Relaxed point defects in La3Ag4Zn2As6 (P31m)

Each is one defect in a periodic cell, named by the atoms that it adds and removes. Nearby atoms may have rearranged, and its site needn't be the most stable one. Unless it was free, the lattice is the bulk crystal's, which may come from another functional.

One La vacancy (Ag16As24La11Zn8), relaxed in r2SCAN:
59
Lattice="7.5282 0 -7.0186 0 0 14.0373 0 -13.0392 28.0746" pbc="T T T"
Ag 7.498 0 -2.557
As 2.646 0 -1.753
As 0.005 0 1.71
As 7.516 0 1.787
As 3.756 -2.176 1.851
Ag 6.261 -2.112 2.499
Ag 2.486 0 2.518
Zn 3.762 -2.166 4.38
As 6.24 -2.243 5.249
As 2.586 0 5.263
La 5.006 -4.362 7.043
La 1.193 -2.133 7.029
La 5.039 0 7.041
As 7.525 -4.342 8.807
As 3.75 -2.165 8.807
Ag 6.244 -6.52 9.562
Ag 2.53 -4.363 9.557
Ag 6.289 -2.136 9.571
Ag 2.491 0 9.616
Zn 0.007 -4.333 11.411
Zn 7.482 -4.304 11.421
Ag 3.766 -6.52 11.464
Zn 3.813 -2.126 11.455
Ag 0.079 0 11.47
As 6.366 -6.52 12.269
As 2.469 -4.263 12.265
As 6.231 -2.25 12.258
La 1.288 -6.52 14.052
La 5.011 -4.328 14.057
La 1.291 -2.13 14.068
As 7.518 -8.702 15.844
As 3.758 -6.52 15.754
As 7.518 -4.338 15.844
Ag 2.509 -8.652 16.599
Ag 6.229 -6.52 16.57
Ag 2.509 -4.388 16.599
Ag 3.759 -6.52 18.493
As 6.24 -10.796 19.286
As 2.46 -8.774 19.296
As 6.368 -6.52 19.286
As 2.46 -4.266 19.296
La 5.006 -8.677 21.08
La 1.266 -6.52 21.097
As 3.75 -10.875 22.844
As 7.525 -8.697 22.845
As 3.76 -6.52 22.766
Ag 6.289 -10.903 23.608
Ag 2.53 -8.676 23.595
Zn 0.007 -8.707 25.448
Zn 3.813 -10.913 25.492
Zn 7.482 -8.735 25.458
As 6.231 -10.789 26.295
As 2.469 -8.776 26.303
La 1.291 -10.91 28.106
La 5.011 -8.711 28.095
As 3.756 -10.863 29.925
Ag 6.261 -10.927 30.574
Zn 3.762 -10.873 32.455
La 1.193 -10.906 35.104
